Relaxed structures: Mg2NiAg

Films of Mg2NiAg with (110) faces were cut to different thicknesses. Each has the bulk's composition, and bare surfaces. Indices refer to the conventional cell of the ordered crystal (P4/mmm). The in-plane lattice was held at the bulk's, and all atoms relaxed.

The (110) surface of Mg2NiAg (P4/mmm), 6.5 Å film, relaxed in r2SCAN:
12
Lattice="6.6949 0 0 0 4.354 0 0 0 17.3389" pbc="T T F"
Mg 1.493 2.177 6.422
Mg 5.202 2.177 6.422
Ag 3.347 0 6.57
Ni 0 0 6.768
Mg 1.551 0 8.669
Mg 5.144 0 8.669
Ni 0 2.177 8.669
Ag 3.347 2.177 8.669
Ni 0 0 10.571
Ag 3.347 0 10.769
Mg 1.493 2.177 10.917
Mg 5.202 2.177 10.917

The (110) surface of Mg2NiAg (P4/mmm), 6.5 Å film, relaxed in PBEsol:
12
Lattice="6.6523 0 0 0 4.3395 0 0 0 17.3389" pbc="T T F"
Mg 1.491 2.17 6.417
Mg 5.161 2.17 6.417
Ag 3.326 0 6.578
Ni 0 0 6.774
Mg 1.552 0 8.669
Mg 5.101 0 8.669
Ni 0 2.17 8.669
Ag 3.326 2.17 8.669
Ni 0 0 10.565
Ag 3.326 0 10.761
Mg 1.491 2.17 10.922
Mg 5.161 2.17 10.922

The (110) surface of Mg2NiAg (P4/mmm), 10.8 Å film, relaxed in r2SCAN:
20
Lattice="6.6949 0 0 0 4.354 0 0 0 21.6779" pbc="T T F"
Mg 1.501 2.177 6.393
Mg 5.194 2.177 6.393
Ag 3.347 0 6.586
Ni 0 0 6.762
Ni 0 2.177 8.604
Mg 1.509 0 8.714
Mg 5.186 0 8.714
Ag 3.347 2.177 8.655
Ni 0 0 10.839
Ag 3.347 0 10.839
Mg 1.468 2.177 10.839
Mg 5.227 2.177 10.839
Mg 1.509 0 12.964
Mg 5.186 0 12.964
Ag 3.347 2.177 13.023
Ni 0 2.177 13.074
Ni 0 0 14.916
Ag 3.347 0 15.092
Mg 1.501 2.177 15.284
Mg 5.194 2.177 15.284

The (110) surface of Mg2NiAg (P4/mmm), 10.8 Å film, relaxed in PBEsol:
20
Lattice="6.6523 0 0 0 4.3395 0 0 0 21.6779" pbc="T T F"
Mg 1.501 2.17 6.387
Mg 5.151 2.17 6.387
Ag 3.326 0 6.607
Ni 0 0 6.78
Ni 0 2.17 8.585
Mg 1.51 0 8.726
Mg 5.142 0 8.726
Ag 3.326 2.17 8.658
Ni 0 0 10.839
Ag 3.326 0 10.839
Mg 1.464 2.17 10.839
Mg 5.189 2.17 10.839
Mg 1.51 0 12.952
Mg 5.142 0 12.952
Ag 3.326 2.17 13.02
Ni 0 2.17 13.093
Ni 0 0 14.898
Ag 3.326 0 15.071
Mg 1.501 2.17 15.291
Mg 5.151 2.17 15.291

The (110) surface of Mg2NiAg (P4/mmm), 15.2 Å film, relaxed in r2SCAN:
28
Lattice="6.6949 0 0 0 4.354 0 0 0 26.0168" pbc="T T F"
Mg 1.509 2.177 6.375
Mg 5.186 2.177 6.375
Ag 3.347 0 6.577
Ni 0 0 6.764
Ni 0 2.177 8.565
Ag 3.347 2.177 8.632
Mg 1.508 0 8.719
Mg 5.187 0 8.719
Ag 3.347 0 10.844
Mg 1.476 2.177 10.82
Mg 5.219 2.177 10.82
Ni 0 0 10.872
Mg 1.495 0 13.008
Mg 5.2 0 13.008
Ni 0 2.177 13.008
Ag 3.347 2.177 13.008
Ni 0 0 15.145
Ag 3.347 0 15.173
Mg 1.476 2.177 15.197
Mg 5.219 2.177 15.197
Mg 1.508 0 17.298
Mg 5.187 0 17.298
Ag 3.347 2.177 17.384
Ni 0 2.177 17.452
Ni 0 0 19.253
Ag 3.347 0 19.44
Mg 1.509 2.177 19.642
Mg 5.186 2.177 19.642

The (110) surface of Mg2NiAg (P4/mmm), 15.2 Å film, relaxed in PBEsol:
28
Lattice="6.6523 0 0 0 4.3395 0 0 0 26.0168" pbc="T T F"
Mg 1.511 2.17 6.371
Mg 5.141 2.17 6.371
Ag 3.326 0 6.601
Ni 0 0 6.789
Ni 0 2.17 8.541
Ag 3.326 2.17 8.637
Mg 1.509 0 8.738
Mg 5.144 0 8.738
Mg 1.473 2.17 10.822
Mg 5.179 2.17 10.822
Ni 0 0 10.882
Ag 3.326 0 10.853
Mg 1.494 0 13.008
Mg 5.158 0 13.008
Ni 0 2.17 13.008
Ag 3.326 2.17 13.008
Ni 0 0 15.135
Ag 3.326 0 15.164
Mg 1.473 2.17 15.195
Mg 5.179 2.17 15.195
Mg 1.509 0 17.279
Mg 5.144 0 17.279
Ag 3.326 2.17 17.379
Ni 0 2.17 17.475
Ni 0 0 19.228
Ag 3.326 0 19.416
Mg 1.511 2.17 19.646
Mg 5.141 2.17 19.646

The (110) surface of Mg2NiAg (P4/mmm), 19.5 Å film, relaxed in r2SCAN:
36
Lattice="6.6949 0 0 0 4.354 0 0 0 30.3558" pbc="T T F"
Mg 1.51 2.177 6.36
Mg 5.185 2.177 6.36
Ag 3.347 0 6.558
Ni 0 0 6.75
Ni 0 2.177 8.555
Ag 3.347 2.177 8.624
Mg 1.511 0 8.706
Mg 5.184 0 8.706
Ag 3.347 0 10.837
Mg 1.479 2.177 10.814
Mg 5.216 2.177 10.814
Ni 0 0 10.855
Mg 1.491 0 13.008
Mg 5.203 0 13.008
Ni 0 2.177 12.991
Ag 3.347 2.177 12.993
Ni 0 0 15.178
Ag 3.347 0 15.178
Mg 1.484 2.177 15.178
Mg 5.211 2.177 15.178
Mg 1.491 0 17.348
Mg 5.203 0 17.348
Ni 0 2.177 17.365
Ag 3.347 2.177 17.363
Ni 0 0 19.501
Ag 3.347 0 19.519
Mg 1.479 2.177 19.542
Mg 5.216 2.177 19.542
Mg 1.511 0 21.65
Mg 5.184 0 21.65
Ag 3.347 2.177 21.732
Ni 0 2.177 21.801
Ni 0 0 23.606
Ag 3.347 0 23.797
Mg 1.51 2.177 23.996
Mg 5.185 2.177 23.996

The (110) surface of Mg2NiAg (P4/mmm), 19.5 Å film, relaxed in PBEsol:
36
Lattice="6.6523 0 0 0 4.3395 0 0 0 30.3558" pbc="T T F"
Mg 1.512 2.17 6.364
Mg 5.14 2.17 6.364
Ag 3.326 0 6.596
Ni 0 0 6.784
Ni 0 2.17 8.54
Ag 3.326 2.17 8.635
Mg 1.511 0 8.734
Mg 5.142 0 8.734
Mg 1.476 2.17 10.821
Mg 5.176 2.17 10.821
Ni 0 0 10.879
Ag 3.326 0 10.855
Mg 1.491 0 13.017
Mg 5.162 0 13.017
Ni 0 2.17 12.992
Ag 3.326 2.17 12.996
Ni 0 0 15.178
Ag 3.326 0 15.178
Mg 1.482 2.17 15.178
Mg 5.17 2.17 15.178
Mg 1.491 0 17.339
Mg 5.162 0 17.339
Ni 0 2.17 17.364
Ag 3.326 2.17 17.359
Ni 0 0 19.477
Ag 3.326 0 19.501
Mg 1.476 2.17 19.534
Mg 5.176 2.17 19.534
Mg 1.511 0 21.622
Mg 5.142 0 21.622
Ag 3.326 2.17 21.721
Ni 0 2.17 21.816
Ni 0 0 23.572
Ag 3.326 0 23.76
Mg 1.512 2.17 23.992
Mg 5.14 2.17 23.992
